Relaxed structures from a DFT study of these cases:
- an O vacancy with added NH near the interface of amorphous SiO2 on amorphous InGaZnO4
- an O vacancy near the interface of amorphous SiO2 on amorphous InGaZnO4

They can include metastable forms and reference structures, such as a clean host or a free molecule. Learned potentials proposed many of the starting structures, and made any amorphous part.

A periodic cell (Ga20HIn20NO149Si35Zn20, charge +2), relaxed in r2SCAN:
246
Lattice="11 0 0 0 11 0 0 0 26.3236" pbc="T T T"
Si 9.309 10.095 0.122
O 4.694 10.267 0.146
O 7.615 9.973 0.215
O 6.722 1.892 0.427
O 9.774 0.552 0.498
Zn 0.455 5.778 0.546
O 1.545 7.468 0.526
Zn 8.843 2.148 0.587
O 4.639 3.742 0.582
Ga 6.254 0.16 0.712
O 2.134 2.505 0.756
O 2.032 10.404 0.847
In 5.386 5.793 0.878
O 9.553 6.021 0.976
O 6.621 7.463 1.151
O 10.001 9.044 1.183
In 8.619 7.562 1.857
Ga 0.894 8.757 1.865
Zn 2.999 3.884 1.963
O 9.069 3.284 2.133
In 1.843 1.018 2.207
O 1.069 4.757 2.196
O 6.003 10.831 2.487
Zn 4.557 9.425 2.62
O 4.275 5.448 2.651
O 2.668 8.488 2.835
Ga 10.683 3.658 2.864
O 5.967 2.9 3.116
O 10.949 7.52 3.092
O 0.682 10.271 3.209
O 0.474 2.084 3.396
Zn 7.829 2.575 3.37
O 3.462 10.965 3.364
O 3.147 2.565 3.47
O 8.13 8.558 3.625
Ga 5.533 4.563 3.746
Zn 3.638 7.016 3.701
Zn 7.438 10.331 3.732
Zn 0.793 5.947 3.84
O 6.99 5.68 3.919
In 5.014 1.258 3.963
O 8.545 0.901 4.088
O 5.077 8.288 4.223
Ga 2.224 9.839 4.152
O 10.332 4.59 4.501
In 10.607 0.659 4.655
Zn 6.819 7.482 4.763
In 9.938 8.238 4.759
O 2.372 6.193 4.946
Ga 2.531 2.207 5.173
O 6.222 10.948 5.231
O 4.727 4.597 5.404
In 8.331 4.979 5.415
O 1.675 0.6 5.499
O 7.259 3.158 5.49
O 2.587 9.087 5.754
O 10.04 9.993 5.763
O 4.245 1.876 5.945
O 8.619 6.995 5.873
Zn 5.039 9.423 5.885
In 7.866 1.206 6.156
Ga 3.118 4.985 6.23
O 0.198 7.217 6.171
O 9.982 1.907 6.322
O 1.833 3.563 6.298
Zn 10.814 3.686 6.266
Ga 1.944 7.55 6.512
Ga 5.618 3.469 6.653
O 6.242 8.061 6.805
O 9.449 4.813 7.294
In 2.082 10.549 7.337
O 6.599 4.968 7.435
O 3.144 6.445 7.401
Ga 9.945 6.693 7.455
O 6.222 1.861 7.575
O 4.281 10.14 7.571
Ga 4.616 0.96 7.704
Zn 5.378 6.525 7.701
Zn 9.998 9.929 7.679
O 7.964 10.713 7.736
O 4 3.961 7.832
Ga 7.48 8.837 7.913
Zn 10.338 1.749 8.322
O 9.199 8.226 8.284
O 1.699 8.655 8.315
O 0.328 0.064 8.419
O 2.874 1.321 8.384
Ga 2.405 3.112 8.409
Ga 7.856 4.121 8.601
O 8.499 2.326 8.691
O 0.579 3.281 8.772
O 0.34 6.209 8.754
Ga 7.184 0.889 9.091
O 4.651 7.348 9.325
In 2.17 6.94 9.467
O 5.248 0.603 9.62
Ga 10.738 4.71 9.624
O 6.88 9.129 9.618
Zn 4.763 4.405 9.77
In 4.827 9.458 9.821
O 6.527 3.717 9.898
O 8.934 5.02 9.871
Zn 1.011 9.664 9.99
N 4.038 6.268 10.223
O 3.124 3.296 10.255
O 2.936 10.232 10.608
In 3.403 1.265 10.716
O 7.828 0.521 10.788
O 10.406 10.249 10.855
In 8.467 9.384 10.983
O 6.678 6.746 11.127
O 9.764 2.497 11.349
In 7.666 2.61 11.291
O 0.455 4.979 11.324
O 1.622 8.07 11.315
Ga 8.15 5.83 11.374
Zn 1.774 3.619 11.629
Ga 10.58 0.902 11.712
O 9.239 7.324 11.737
O 1.336 1.631 11.821
Ga 5.067 6.679 11.825
O 4.761 8.594 12.053
O 5.847 2.356 12.303
In 0.237 6.938 12.408
H 2.652 6.779 12.456
O 8.017 4.382 12.552
Zn 10.121 3.9 12.668
In 2.872 9.555 12.682
O 3.663 0.871 12.852
O 7.708 9.409 12.939
O 4.673 5.362 13.075
O 9.929 0.119 13.34
O 2.315 6.437 13.3
Si 5.123 1.402 13.428
O 2.525 3.789 13.426
O 5.999 0.046 13.624
Ga 5.836 9.168 13.56
Zn 7.951 0.275 13.658
O 10.344 5.562 13.722
Zn 8.682 7.91 13.672
O 10.618 8.485 13.753
O 1.379 10.501 13.815
Si 3.27 5.152 13.888
In 1.821 1.778 14.001
O 10.801 2.669 14.102
In 6.525 3.725 14.082
O 8.14 2.137 14.241
Si 10.855 10.024 14.16
O 6.509 7.611 14.319
O 4.061 9.261 14.491
O 5.045 2.373 14.687
Si 9.497 2.567 15.071
Si 9.805 5.512 15.241
O 8.63 6.683 15.324
O 6.435 5.159 15.459
O 3.394 5.417 15.459
Si 6.948 6.644 15.549
O 9.131 4.082 15.566
O 10.373 10.137 15.7
O 2.131 1.952 15.96
Si 4.054 9.662 16.094
O 0.03 5.78 16.215
O 9.777 1.606 16.327
O 5.409 10.521 16.286
O 2.742 10.474 16.532
O 7.921 10.787 16.493
Si 9.511 0.054 16.717
Si 3.569 5.005 17.028
O 6.606 7.297 16.977
O 4.197 8.375 17.037
O 4.4 3.648 17.081
Si 2.469 0.964 17.167
Si 6.521 0.148 17.263
O 6.304 1.745 17.404
O 2.071 4.89 17.646
Si 0.578 5.508 17.704
Si 5.235 7.433 17.844
O 4.43 6.042 17.932
O 3.787 1.349 18.046
Si 4.96 2.461 17.992
O 1.254 0.929 18.226
O 9.935 10.739 18.228
O 0.585 6.986 18.357
O 10.569 4.532 18.511
O 6.481 10.495 18.74
Si 10.927 0.701 19.093
O 10.063 2.051 19.32
O 5.729 8.035 19.272
O 5.357 3.049 19.452
O 2.616 8.079 19.656
Si 10.327 3.563 19.788
Si 1.165 7.373 19.797
Si 5.874 9.547 19.895
O 4.358 9.929 20.332
O 3.116 3.999 20.418
O 0.312 0.036 20.501
O 1.338 6.016 20.644
O 0.182 8.401 20.56
O 0.65 3.499 20.699
Si 4.692 3.83 20.687
O 9.099 4.111 20.716
O 5.259 5.34 20.89
Si 3.348 8.812 20.908
Si 1.778 4.545 21.115
O 6.728 9.69 21.255
Si 0.635 9.731 21.381
O 4.074 7.649 21.791
O 2.208 9.581 21.757
O 4.925 2.997 22.051
Si 5.027 6.382 22.105
Si 8.812 3.948 22.299
O 6.496 6.932 22.45
O 7.512 3.037 22.556
O 1.949 4.643 22.712
O 6.068 0.806 22.812
O 10.843 9.832 22.765
Si 6.746 10.337 22.762
O 8.921 8.026 22.87
Si 6.087 2.399 22.993
O 10.152 3.384 23.005
O 8.557 5.389 23.073
O 8.324 10.587 23.087
Si 7.873 6.87 23.245
O 4.387 5.543 23.371
Si 9.437 9.476 23.422
Si 2.931 5.029 23.915
O 6.067 9.382 23.861
O 5.745 2.811 24.532
Si 10.566 3.402 24.572
O 2.347 6.319 24.728
O 0.732 2.316 24.836
O 2.968 3.68 24.835
O 7.592 6.926 24.856
O 9.675 9.443 25.015
O 2.794 9.076 25.094
O 2.975 0.901 25.184
O 10.905 4.892 25.171
O 9.124 3.14 25.314
Si 2.233 2.355 25.454
In 8.707 5.237 25.616
In 6.19 8.436 25.63
Si 2.734 7.555 25.702
Si 3.105 10.448 25.933
Si 5.935 3.193 26.086
O 4.293 7.28 26.174
O 6.863 4.538 26.284

A periodic cell (Ga20HIn20NO149Si35Zn20, charge +3, net moment 1 μB), relaxed in r2SCAN:
246
Lattice="11 0 0 0 11 0 0 0 26.3236" pbc="T T T"
Si 9.343 10.115 0.083
O 7.651 9.986 0.181
O 4.737 10.29 0.152
O 9.793 0.573 0.491
O 6.754 1.908 0.46
Zn 0.481 5.815 0.509
O 1.578 7.494 0.523
Zn 8.868 2.17 0.579
O 4.674 3.757 0.608
Ga 6.302 0.165 0.739
O 2.17 2.518 0.743
O 2.073 10.412 0.843
In 5.43 5.812 0.898
O 9.577 6.052 0.967
O 10.041 9.067 1.145
O 6.636 7.506 1.16
In 8.642 7.609 1.833
Ga 0.942 8.796 1.84
Zn 3.051 3.893 1.948
O 9.112 3.291 2.138
In 1.92 1.036 2.201
O 1.118 4.782 2.151
O 6.078 10.825 2.52
O 4.338 5.45 2.682
Zn 4.641 9.424 2.653
Ga 10.751 3.669 2.82
O 2.765 8.5 2.823
O 0.011 7.578 3.096
O 6.03 2.879 3.208
O 0.743 10.288 3.188
O 0.511 2.089 3.349
Zn 7.886 2.547 3.363
O 3.528 10.978 3.361
O 3.191 2.591 3.469
O 8.172 8.58 3.619
Zn 3.717 7.031 3.704
Ga 5.585 4.559 3.777
Zn 0.868 5.989 3.763
Zn 7.478 10.347 3.827
O 7.057 5.665 3.876
In 5.07 1.235 4.034
Ga 2.284 9.845 4.128
O 8.567 0.935 4.185
O 5.154 8.281 4.297
O 10.427 4.625 4.454
In 10.657 0.668 4.625
Zn 6.869 7.451 4.77
In 9.953 8.263 4.763
O 2.426 6.209 4.927
Ga 2.567 2.236 5.166
In 8.467 4.994 5.316
O 6.272 10.939 5.316
O 1.718 0.62 5.464
O 4.822 4.65 5.463
O 7.336 3.248 5.625
O 2.569 9.083 5.737
O 10.087 10.021 5.781
O 8.578 7.008 5.853
O 4.249 1.887 5.955
Zn 5.126 9.37 5.974
O 0.158 7.168 6.144
O 10.152 1.976 6.246
Zn 10.921 3.765 6.224
In 7.962 1.271 6.29
O 1.93 3.604 6.324
Ga 3.202 5.039 6.251
Ga 1.907 7.526 6.404
Ga 5.714 3.563 6.726
O 6.202 8.017 7.055
O 9.505 4.841 7.282
In 2.058 10.569 7.286
O 2.957 6.425 7.441
Ga 9.928 6.738 7.484
O 6.195 1.898 7.588
O 4.253 10.171 7.565
Ga 4.599 0.991 7.681
Zn 9.954 9.997 7.706
O 6.602 4.917 7.793
O 4.098 4.018 7.918
O 7.922 10.743 7.88
Ga 7.468 8.912 8.028
Zn 10.518 1.816 8.23
Zn 5.62 6.578 8.299
O 9.192 8.271 8.282
O 1.59 8.741 8.269
O 0.341 0.101 8.429
O 2.851 1.355 8.382
O 8.637 2.247 8.386
Ga 2.496 3.173 8.405
Ga 8.045 4.001 8.572
O 0.684 3.363 8.819
O 0.24 6.334 8.86
Ga 7.112 1.213 9.22
In 2.183 7.065 9.346
O 4.35 7.484 9.542
Ga 10.763 4.76 9.63
O 5.179 0.629 9.65
In 4.787 9.533 9.717
Zn 5.147 4.01 9.779
O 6.823 8.897 9.775
O 6.81 3.08 9.921
O 8.928 4.953 9.904
Zn 0.952 9.688 9.939
O 3.336 3.246 10.271
O 6.123 5.796 10.57
O 2.881 10.16 10.646
In 3.243 1.199 10.716
O 7.779 0.559 10.839
N 3.111 5.81 10.837
O 10.365 10.243 10.851
In 8.384 9.517 11.042
Ga 7.874 5.74 11.236
O 1.52 8.027 11.322
O 9.784 2.519 11.363
O 0.444 4.985 11.353
Zn 2.13 4.029 11.53
Ga 4.766 6.668 11.473
Ga 10.586 0.898 11.697
O 8.852 7.257 11.708
O 1.325 1.659 11.767
In 7.755 2.48 11.761
O 4.755 8.46 12.085
In 10.99 6.954 12.265
O 5.715 2.43 12.414
H 2.412 6.767 12.505
Zn 10.379 3.882 12.629
O 7.748 4.486 12.582
In 2.788 9.383 12.681
O 3.591 0.859 12.879
O 7.608 9.411 12.998
O 4.631 5.489 13.133
O 9.873 0.106 13.308
O 2.49 3.917 13.429
O 2.246 6.585 13.447
Si 5.027 1.359 13.47
O 10.445 8.461 13.631
Ga 5.757 9.09 13.599
O 5.91 0.037 13.689
O 10.239 5.559 13.662
Zn 8.528 7.837 13.695
O 1.315 10.412 13.759
Zn 7.887 0.157 13.906
In 1.802 1.8 13.89
In 6.142 4.075 13.92
Si 3.203 5.295 13.948
O 8.135 2.093 14.041
O 10.814 2.647 14.085
Si 10.779 9.977 14.088
O 6.537 7.589 14.414
O 4.008 9.201 14.502
O 4.936 2.457 14.659
Si 9.437 2.537 14.958
Si 9.774 5.458 15.211
O 8.629 6.637 15.407
O 9.085 4.028 15.489
O 3.399 5.451 15.52
O 6.409 5.138 15.577
O 10.296 10.059 15.638
Si 6.961 6.616 15.658
O 2.3 1.885 15.831
Si 4.003 9.594 16.11
O 9.689 1.552 16.202
O 0.041 5.665 16.155
O 5.335 10.497 16.284
O 7.851 10.759 16.388
Si 9.456 0.012 16.64
O 2.689 10.4 16.562
O 4.196 8.315 17.048
Si 2.463 0.926 17.115
O 4.387 3.619 17.087
Si 3.556 4.984 17.077
O 6.614 7.274 17.076
Si 6.472 0.105 17.242
O 6.254 1.7 17.392
O 2.05 4.827 17.657
Si 0.56 5.464 17.671
Si 5.218 7.395 17.906
O 1.153 1.006 18.044
O 3.74 1.323 18.043
Si 4.928 2.429 18.012
O 4.414 6.002 17.999
O 9.871 10.752 18.16
O 0.593 6.957 18.286
O 10.534 4.524 18.496
O 6.484 10.433 18.704
Si 10.889 0.716 19.002
O 10.032 2.052 19.297
O 5.695 8.013 19.327
O 5.326 3.007 19.468
O 2.608 8.064 19.613
Si 1.153 7.356 19.737
Si 10.306 3.562 19.782
Si 5.855 9.541 19.903
O 4.333 9.934 20.306
O 0.373 0.018 20.357
O 3.108 3.997 20.425
O 0.159 8.393 20.478
O 1.317 6.008 20.6
O 0.638 3.496 20.682
Si 4.682 3.824 20.7
O 9.084 4.107 20.716
O 5.264 5.332 20.874
Si 3.33 8.799 20.874
Si 1.762 4.549 21.105
Si 0.617 9.727 21.29
O 6.709 9.722 21.252
O 2.175 9.554 21.714
O 4.066 7.646 21.759
O 4.92 3.012 22.074
Si 5.028 6.387 22.081
Si 8.806 3.955 22.302
O 6.497 6.941 22.43
O 7.51 3.041 22.569
O 10.788 9.887 22.645
O 1.935 4.67 22.703
O 6.042 0.819 22.829
Si 6.718 10.351 22.768
O 8.915 8.044 22.863
Si 6.083 2.41 23.012
O 10.153 3.395 22.999
O 8.556 5.401 23.074
O 8.291 10.603 23.101
Si 7.868 6.885 23.235
O 4.387 5.555 23.349
Si 9.43 9.505 23.384
O 6.036 9.378 23.846
Si 2.935 5.043 23.9
O 5.764 2.82 24.557
Si 10.587 3.42 24.56
O 2.362 6.331 24.73
O 0.755 2.338 24.829
O 2.991 3.694 24.819
O 7.589 6.944 24.849
O 9.736 9.496 24.969
O 10.916 4.918 25.15
O 2.846 9.087 25.092
O 3.001 0.911 25.177
O 9.151 3.163 25.32
Si 2.261 2.366 25.441
In 8.724 5.266 25.602
In 6.188 8.457 25.625
Si 2.769 7.566 25.698
Si 3.15 10.461 25.929
Si 5.965 3.205 26.108
O 4.323 7.275 26.174
O 6.896 4.55 26.302

A periodic cell (Ga20HIn20NO149Si35Zn20, charge +3, net moment 1 μB), relaxed in r2SCAN:
246
Lattice="11 0 0 0 11 0 0 0 26.3236" pbc="T T T"
Si 9.324 10.102 0.077
O 7.637 9.973 0.165
O 4.729 10.271 0.162
O 6.742 1.894 0.431
O 9.759 0.565 0.503
Zn 0.471 5.796 0.53
O 1.567 7.474 0.518
Zn 8.841 2.168 0.613
O 4.672 3.749 0.598
Ga 6.293 0.154 0.735
O 2.182 2.504 0.748
O 2.06 10.399 0.843
In 5.425 5.798 0.898
O 9.561 6.027 0.967
O 10.024 9.06 1.143
O 6.628 7.495 1.157
In 8.633 7.592 1.836
Ga 0.947 8.773 1.842
Zn 3.044 3.879 1.96
In 1.928 1.02 2.208
O 9.078 3.262 2.181
O 1.099 4.755 2.159
O 6.092 10.809 2.518
Zn 4.66 9.396 2.649
O 4.33 5.427 2.677
Ga 10.738 3.641 2.835
O 2.774 8.475 2.81
O 0.002 7.543 3.073
O 6.014 2.855 3.194
O 0.75 10.251 3.196
O 0.475 2.04 3.319
O 3.54 10.955 3.348
Zn 7.87 2.534 3.449
O 3.167 2.566 3.479
O 8.168 8.558 3.624
Zn 3.718 7.011 3.713
Ga 5.574 4.535 3.775
Zn 0.853 5.962 3.789
Zn 7.479 10.322 3.833
O 7.043 5.642 3.895
In 5.073 1.21 4.038
Ga 2.303 9.817 4.117
O 8.573 0.9 4.214
O 5.161 8.26 4.292
O 10.421 4.58 4.469
In 10.671 0.635 4.639
In 9.961 8.239 4.75
Zn 6.87 7.43 4.811
O 2.428 6.181 4.918
Ga 2.589 2.217 5.195
In 8.452 4.959 5.328
O 6.276 10.909 5.316
O 1.734 0.598 5.464
O 4.809 4.606 5.459
O 7.337 3.184 5.595
O 2.621 9.058 5.719
O 8.6 6.975 5.838
O 10.111 9.984 5.784
O 4.275 1.87 5.97
Zn 5.112 9.339 5.985
O 0.175 7.133 6.105
In 7.963 1.226 6.325
O 10.162 1.929 6.278
O 1.927 3.581 6.329
Zn 10.921 3.733 6.253
Ga 3.195 5.016 6.252
Ga 1.914 7.523 6.41
Ga 5.695 3.513 6.719
O 6.235 7.985 7.022
O 9.49 4.799 7.263
In 2.096 10.538 7.282
O 3.01 6.425 7.415
Ga 9.944 6.697 7.455
O 6.206 1.869 7.61
O 4.277 10.151 7.578
Ga 4.609 0.963 7.731
O 6.606 4.879 7.749
Zn 9.974 9.939 7.707
O 4.088 3.986 7.93
O 7.951 10.713 7.895
Ga 7.473 8.886 8.034
O 1.569 8.705 8.203
Zn 10.509 1.772 8.265
Zn 5.614 6.558 8.279
O 9.2 8.223 8.267
O 0.356 0.062 8.426
O 2.847 1.314 8.378
O 8.637 2.226 8.415
Ga 2.495 3.13 8.441
Ga 8.033 3.986 8.581
O 0.674 3.317 8.827
O 0.288 6.247 8.763
Ga 7.108 1.217 9.268
In 2.196 7.039 9.307
O 4.358 7.52 9.496
Ga 10.769 4.741 9.633
O 5.179 0.623 9.685
Zn 5.12 3.987 9.781
O 6.84 8.901 9.779
In 4.793 9.534 9.818
O 6.799 3.078 9.945
O 8.931 4.956 9.886
Zn 0.933 9.664 9.949
O 3.333 3.173 10.281
O 6.135 5.797 10.499
O 2.87 10.11 10.717
In 3.183 1.14 10.786
O 10.321 10.328 10.773
O 7.751 0.575 10.903
N 3.072 5.858 10.876
In 8.403 9.496 11.045
O 1.333 8.074 11.131
Ga 7.885 5.789 11.198
O 0.447 4.968 11.345
O 9.767 2.534 11.37
Ga 4.763 6.67 11.377
Zn 2.181 4.046 11.515
H 2.537 6.312 11.632
Ga 10.579 0.917 11.721
O 8.863 7.283 11.693
O 1.297 1.69 11.796
In 7.752 2.539 11.808
O 4.772 8.459 12.045
In 0.118 6.909 12.37
O 5.71 2.554 12.49
Zn 10.418 3.879 12.627
O 7.701 4.564 12.569
In 2.687 8.976 12.743
O 3.572 1.06 12.928
O 7.593 9.43 12.988
O 4.566 5.65 13.118
O 9.908 0.082 13.3
O 2.408 4.123 13.432
O 2.19 6.834 13.395
Si 5.032 1.421 13.49
O 5.894 0.085 13.644
O 10.413 8.437 13.637
Ga 5.745 9.11 13.574
O 10.211 5.535 13.671
Zn 8.518 7.824 13.658
O 1.349 10.284 13.712
Zn 7.899 0.159 13.86
In 1.811 1.907 13.899
In 6.054 4.296 13.868
Si 3.088 5.553 13.917
O 8.168 2.072 14.017
O 10.812 2.662 14.096
Si 10.81 9.943 14.082
O 6.568 7.619 14.409
O 4.041 9.183 14.503
O 5.043 2.552 14.677
Si 9.432 2.537 14.965
Si 9.758 5.449 15.226
O 8.64 6.647 15.433
O 9.062 4.021 15.501
O 3.398 5.574 15.495
O 6.398 5.199 15.599
O 10.317 10.062 15.631
Si 6.979 6.668 15.677
O 2.321 1.931 15.82
Si 4.018 9.621 16.098
O 9.692 1.55 16.204
O 0.037 5.649 16.154
O 5.346 10.534 16.255
O 7.861 10.758 16.404
O 2.705 10.438 16.531
Si 9.47 0.006 16.634
O 4.398 3.66 17.016
Si 3.57 5.036 17.025
Si 2.47 0.962 17.09
O 6.625 7.344 17.083
O 4.2 8.371 17.079
Si 6.477 0.128 17.234
O 6.26 1.727 17.367
O 2.075 4.845 17.63
Si 0.577 5.461 17.663
Si 5.223 7.431 17.91
O 1.165 1.023 18.029
O 3.746 1.37 18.018
Si 4.932 2.474 17.964
O 4.434 6.028 17.976
O 9.893 10.747 18.153
O 0.601 6.953 18.285
O 10.566 4.515 18.5
O 6.452 10.462 18.701
Si 10.909 0.717 18.988
O 10.041 2.045 19.299
O 5.693 8.03 19.342
O 5.327 3.068 19.415
O 2.609 8.054 19.63
Si 1.15 7.353 19.74
Si 10.322 3.553 19.782
Si 5.842 9.563 19.904
O 0.399 0.018 20.343
O 4.32 9.942 20.323
O 3.108 4.015 20.415
O 0.155 8.394 20.474
O 1.298 6.005 20.61
O 0.645 3.482 20.695
Si 4.685 3.848 20.669
O 9.101 4.106 20.719
O 5.263 5.353 20.866
Si 3.325 8.799 20.887
Si 1.761 4.548 21.104
Si 0.616 9.73 21.282
O 6.704 9.74 21.25
O 2.165 9.546 21.729
O 4.065 7.654 21.78
O 4.935 3.015 22.031
Si 5.028 6.392 22.084
Si 8.812 3.951 22.301
O 6.5 6.94 22.434
O 7.516 3.04 22.566
O 10.772 9.905 22.628
O 1.939 4.66 22.703
O 6.032 0.824 22.834
Si 6.704 10.355 22.77
O 8.919 8.045 22.863
Si 6.08 2.417 22.993
O 10.148 3.381 23.016
O 8.562 5.397 23.081
O 8.276 10.602 23.116
Si 7.873 6.886 23.234
O 4.392 5.548 23.348
Si 9.426 9.511 23.378
O 6.018 9.379 23.844
Si 2.942 5.03 23.897
O 5.753 2.838 24.534
Si 10.593 3.401 24.571
O 2.359 6.313 24.73
O 0.762 2.324 24.839
O 2.994 3.68 24.816
O 7.594 6.946 24.849
O 9.744 9.504 24.963
O 2.838 9.072 25.096
O 3.005 0.896 25.181
O 10.911 4.906 25.154
Si 2.271 2.354 25.446
O 9.168 3.146 25.355
In 8.717 5.259 25.587
In 6.173 8.446 25.617
Si 2.762 7.549 25.696
Si 3.142 10.445 25.933
Si 5.958 3.199 26.09
O 4.317 7.26 26.172
O 6.897 4.538 26.294

A periodic cell (Ga20HIn20NO149Si35Zn20, charge +3, net moment 1 μB), relaxed in r2SCAN:
246
Lattice="11 0 0 0 11 0 0 0 26.3236" pbc="T T T"
Si 9.328 10.093 0.087
O 4.728 10.263 0.149
O 7.641 9.975 0.16
O 6.743 1.89 0.435
O 9.764 0.553 0.535
O 1.568 7.46 0.527
Zn 8.842 2.158 0.625
O 4.668 3.749 0.593
Zn 0.469 5.782 0.557
Ga 6.289 0.149 0.724
O 2.166 2.493 0.734
O 2.06 10.387 0.822
In 5.432 5.798 0.912
O 9.557 6.002 0.993
O 10.019 9.034 1.14
O 6.65 7.485 1.164
Zn 3.038 3.873 1.942
In 8.645 7.575 1.877
Ga 0.946 8.755 1.858
In 1.887 1 2.186
O 9.081 3.223 2.213
O 1.09 4.741 2.186
O 6.066 10.803 2.502
Zn 4.609 9.4 2.634
O 4.328 5.428 2.677
O 2.736 8.471 2.834
Ga 10.731 3.633 2.877
O 10.983 7.511 3.077
O 6.028 2.868 3.19
O 0.732 10.258 3.157
O 3.505 10.942 3.329
O 0.492 2.045 3.375
O 3.171 2.555 3.434
Zn 7.869 2.502 3.484
Zn 3.694 7.005 3.721
O 8.185 8.57 3.66
Ga 5.575 4.543 3.78
Zn 0.847 5.943 3.833
O 7.043 5.657 3.909
Zn 7.41 10.3 3.851
In 5.033 1.223 3.981
Ga 2.255 9.838 4.148
O 8.551 0.847 4.249
O 5.158 8.254 4.263
O 10.397 4.563 4.509
In 10.648 0.622 4.664
Zn 6.856 7.435 4.842
In 9.981 8.204 4.775
O 2.426 6.178 4.936
Ga 2.549 2.22 5.136
O 6.179 10.908 5.284
O 1.746 0.578 5.42
In 8.44 4.976 5.359
O 4.797 4.624 5.451
O 7.313 3.2 5.611
O 2.634 9.028 5.73
O 10.534 9.871 5.792
O 4.248 1.89 5.903
O 8.584 6.999 5.856
Zn 5.038 9.325 5.952
O 0.174 7.044 6.137
O 10.1 1.894 6.319
O 1.889 3.562 6.29
Zn 10.877 3.69 6.319
Ga 3.178 5.004 6.262
In 7.919 1.264 6.355
Ga 1.893 7.519 6.485
Ga 5.664 3.549 6.731
O 6.224 7.971 6.956
O 9.452 4.816 7.306
In 1.985 10.505 7.254
O 2.948 6.371 7.458
Ga 9.986 6.672 7.53
Ga 4.519 0.988 7.607
O 6.14 1.862 7.612
O 4.269 10.158 7.552
O 8.138 10.579 7.556
O 6.59 4.928 7.726
Zn 10.01 9.881 7.657
O 4.03 3.917 7.869
Ga 7.514 8.879 7.899
O 1.592 8.655 8.246
O 2.77 1.268 8.26
Zn 10.359 1.701 8.328
Ga 2.395 3.072 8.346
O 9.201 8.17 8.309
Zn 5.739 6.621 8.387
O 0.314 0.038 8.478
O 8.493 2.256 8.493
Ga 7.986 4.056 8.603
O 0.566 3.29 8.714
O 0.308 6.246 8.866
Ga 6.828 1.47 9.392
In 2.272 6.967 9.406
O 4.369 7.583 9.466
O 6.825 9.094 9.618
O 5.053 0.702 9.683
Ga 10.79 4.687 9.652
In 4.764 9.596 9.677
Zn 4.834 4.181 9.792
O 8.963 4.896 9.949
Zn 0.911 9.611 9.947
O 6.594 3.29 9.986
O 3.108 3.09 10.184
O 6.384 6.218 10.455
N 3.556 5.617 10.616
O 2.85 10.112 10.663
In 3.116 1.139 10.754
O 10.304 10.26 10.837
O 7.664 0.703 10.872
In 8.325 9.614 10.945
Ga 7.985 5.862 11.222
O 1.486 8.015 11.248
O 0.537 4.996 11.334
O 9.829 2.534 11.385
Ga 4.885 6.744 11.386
Zn 2.314 4.209 11.482
Ga 10.56 0.874 11.731
O 8.96 7.351 11.695
In 7.807 2.655 11.759
O 1.283 1.529 11.852
O 4.777 8.506 12.077
In 0.011 6.968 12.261
H 2.494 6.671 12.371
O 5.761 2.526 12.501
Zn 10.591 3.854 12.637
O 7.746 4.619 12.568
In 2.77 9.255 12.685
O 3.627 0.942 12.891
O 7.591 9.466 12.903
O 4.715 5.55 13.126
O 2.36 6.66 13.338
O 9.906 0.089 13.351
O 2.547 3.987 13.389
Si 5.058 1.399 13.481
O 10.306 5.546 13.646
Ga 5.768 9.139 13.59
O 5.936 0.086 13.73
Zn 8.553 7.93 13.654
O 10.481 8.446 13.687
Zn 7.918 0.214 13.796
O 1.362 10.35 13.793
In 1.827 1.779 13.899
In 6.212 4.203 13.938
Si 3.279 5.353 13.917
O 8.186 2.142 13.996
O 10.867 2.656 14.131
Si 10.821 9.961 14.135
O 6.621 7.689 14.434
O 4.034 9.218 14.506
O 5.013 2.541 14.656
Si 9.461 2.563 14.959
Si 9.814 5.479 15.19
O 8.687 6.672 15.39
O 9.099 4.06 15.471
O 3.433 5.513 15.494
O 6.436 5.237 15.611
Si 7.032 6.702 15.675
O 10.331 10.077 15.678
O 2.388 1.886 15.808
O 0.076 5.666 16.146
Si 4.021 9.608 16.116
O 9.665 1.57 16.203
O 5.344 10.52 16.298
O 7.864 10.75 16.433
O 2.708 10.405 16.588
Si 9.463 0.028 16.658
O 4.414 3.637 17.039
Si 3.603 5.018 17.047
O 4.222 8.322 17.046
Si 2.49 0.947 17.107
O 6.677 7.357 17.093
Si 6.485 0.119 17.258
O 6.27 1.719 17.384
O 2.101 4.866 17.639
Si 0.599 5.476 17.661
Si 5.261 7.422 17.904
O 1.166 1.05 18.017
Si 4.944 2.456 17.993
O 4.487 6.011 17.975
O 3.755 1.355 18.051
O 9.895 10.777 18.176
O 0.613 6.968 18.282
O 10.588 4.527 18.497
O 6.468 10.469 18.732
Si 10.925 0.74 18.997
O 10.056 2.066 19.311
O 5.704 8.031 19.339
O 5.339 3.057 19.441
O 2.62 8.059 19.631
Si 1.156 7.369 19.739
Si 10.338 3.575 19.786
Si 5.854 9.557 19.92
O 0.435 0.039 20.343
O 4.333 9.936 20.34
O 3.124 4.049 20.414
O 0.162 8.417 20.463
O 1.294 6.023 20.615
O 0.662 3.5 20.698
Si 4.696 3.85 20.685
O 9.115 4.128 20.72
O 5.296 5.346 20.887
Si 3.334 8.794 20.897
Si 1.773 4.571 21.107
Si 0.628 9.745 21.282
O 6.714 9.726 21.268
O 2.173 9.539 21.738
O 4.071 7.641 21.782
O 4.922 3.012 22.048
Si 5.044 6.39 22.098
Si 8.813 3.96 22.299
O 7.51 3.052 22.55
O 6.508 6.953 22.452
O 10.775 9.921 22.621
O 1.951 4.676 22.705
O 6.04 0.825 22.832
Si 6.712 10.354 22.783
O 8.933 8.052 22.874
Si 6.083 2.418 22.995
O 10.14 3.381 23.021
O 8.567 5.402 23.084
O 8.282 10.607 23.127
Si 7.886 6.893 23.244
O 4.406 5.545 23.361
Si 9.438 9.521 23.384
Si 2.955 5.022 23.904
O 6.025 9.384 23.861
O 5.768 2.838 24.537
Si 10.589 3.395 24.576
O 0.759 2.316 24.824
O 3 3.66 24.805
O 2.373 6.293 24.751
O 7.61 6.947 24.859
O 9.764 9.522 24.967
O 2.841 9.053 25.088
O 3.003 0.884 25.164
O 10.908 4.898 25.167
Si 2.267 2.339 25.434
O 9.169 3.136 25.368
In 8.72 5.256 25.601
In 6.184 8.44 25.63
Si 2.767 7.538 25.709
Si 3.142 10.433 25.918
Si 5.96 3.197 26.095
O 4.323 7.262 26.192
O 6.899 4.535 26.305
